Relaxed crystal structures

ZrCoGa2 (I4mm), relaxed in r2SCAN:
{"group": "I4mm", "cell": {"a": 12.24, "c": 8.085}, "sites": [["Zr", "2a", 0, 0, 0], ["Zr", "2a", 0, 0, 0.4609], ["Zr", "8c", 0.201, 0.201, 0.5817], ["Zr", "8d", 0.2811, 0, 0.0691], ["Co", "4b", 0, 0.5, 0.3404], ["Co", "8c", 0.1626, 0.1626, 0.9253], ["Co", "8d", 0.2165, 0, 0.4317], ["Ga", "8c", 0.1329, 0.1329, 0.2378], ["Ga", "8d", 0.1619, 0, 0.7438], ["Ga", "8d", 0.3836, 0, 0.5928], ["Ga", "16e", 0.1391, 0.3521, 0.3329]]}

ZrCo2Al5 (I4/mmm), relaxed in r2SCAN:
{"group": "I4/mmm", "cell": {"a": 3.959, "c": 14.611}, "sites": [["Zr", "2a", 0, 0, 0], ["Al", "2b", 0, 0, 0.5], ["Co", "4e", 0, 0, 0.2408], ["Al", "8g", 0, 0.5, 0.1509]]}

ZrCo2GaAl4 (I4/mmm), relaxed in r2SCAN:
{"group": "I4/mmm", "cell": {"a": 3.942, "c": 14.732}, "sites": [["Zr", "2a", 0, 0, 0], ["Ga", "2b", 0, 0, 0.5], ["Co", "4e", 0, 0, 0.2407], ["Al", "8g", 0, 0.5, 0.1516]]}

ZrCoNiGaAl4 (I4mm), relaxed in r2SCAN:
{"group": "I4mm", "cell": {"a": 3.964, "c": 14.692}, "sites": [["Zr", "2a", 0, 0, 0], ["Ga", "2a", 0, 0, 0.4967], ["Co", "2a", 0, 0, 0.2387], ["Ni", "2a", 0, 0, 0.7571], ["Al", "4b", 0, 0.5, 0.1479], ["Al", "4b", 0, 0.5, 0.849]]}

ZrCoGaAl4 (P4/mmm), relaxed in r2SCAN:
{"group": "P4/mmm", "cell": {"a": 4.081, "c": 6.661}, "sites": [["Zr", "1a", 0, 0, 0], ["Co", "1b", 0, 0, 0.5], ["Ga", "1c", 0.5, 0.5, 0], ["Al", "4i", 0, 0.5, 0.3071]]}

ZrCoGa2Al3 (Cmmm), relaxed in r2SCAN:
{"group": "Cmmm", "cell": {"a": 8.166, "b": 8.148, "c": 6.657}, "sites": [["Zr", "4i", 0, 0.2463, 0], ["Co", "4j", 0, 0.2507, 0.5], ["Ga", "4g", 0.255, 0, 0], ["Ga", "4k", 0, 0, 0.3055], ["Al", "4l", 0, 0.5, 0.3076], ["Al", "8m", 0.25, 0.25, 0.3069]]}

Zr2Co2Ga3Al7 (Pmm2), relaxed in r2SCAN:
{"group": "Pmm2", "cell": {"a": 4.082, "b": 4.076, "c": 13.324}, "sites": [["Zr", "1a", 0, 0, 0], ["Zr", "1a", 0, 0, 0.498], ["Co", "1a", 0, 0, 0.2483], ["Co", "1a", 0, 0, 0.748], ["Ga", "1d", 0.5, 0.5, -0.0061], ["Ga", "1d", 0.5, 0.5, 0.4974], ["Ga", "1b", 0, 0.5, 0.1505], ["Al", "1c", 0.5, 0, 0.1524], ["Al", "1b", 0, 0.5, 0.3431], ["Al", "1c", 0.5, 0, 0.3452], ["Al", "1b", 0, 0.5, 0.6514], ["Al", "1c", 0.5, 0, 0.6516], ["Al", "1b", 0, 0.5, 0.8442], ["Al", "1c", 0.5, 0, 0.8444]]}

Zr2Co2Ga3Al7 (I4mm), relaxed in r2SCAN:
{"group": "I4mm", "cell": {"a": 4.026, "c": 27.618}, "sites": [["Zr", "2a", 0, 0, 0.0769], ["Zr", "2a", 0, 0, 0.9313], ["Co", "2a", 0, 0, 0.1985], ["Co", "2a", 0, 0, 0.8104], ["Ga", "4b", 0, 0.5, 0.004], ["Ga", "2a", 0, 0, 0.5851], ["Al", "2a", 0, 0, 0.4267], ["Al", "4b", 0, 0.5, 0.1568], ["Al", "4b", 0, 0.5, 0.8528], ["Al", "4b", 0, 0.5, 0.2548]]}

Zr2Co2Ga3Al7 (Cmm2), relaxed in r2SCAN:
{"group": "Cmm2", "cell": {"a": 8.164, "b": 8.156, "c": 6.657}, "sites": [["Zr", "4e", 0, 0.248, 0], ["Co", "4e", 0, 0.2506, 0.4983], ["Ga", "4d", 0.2524, 0, 0.9932], ["Ga", "2a", 0, 0, 0.3028], ["Al", "2a", 0, 0, 0.6886], ["Al", "2b", 0, 0.5, 0.3049], ["Al", "2b", 0, 0.5, 0.6904], ["Al", "4c", 0.25, 0.25, 0.3059], ["Al", "4c", 0.25, 0.25, 0.6919]]}
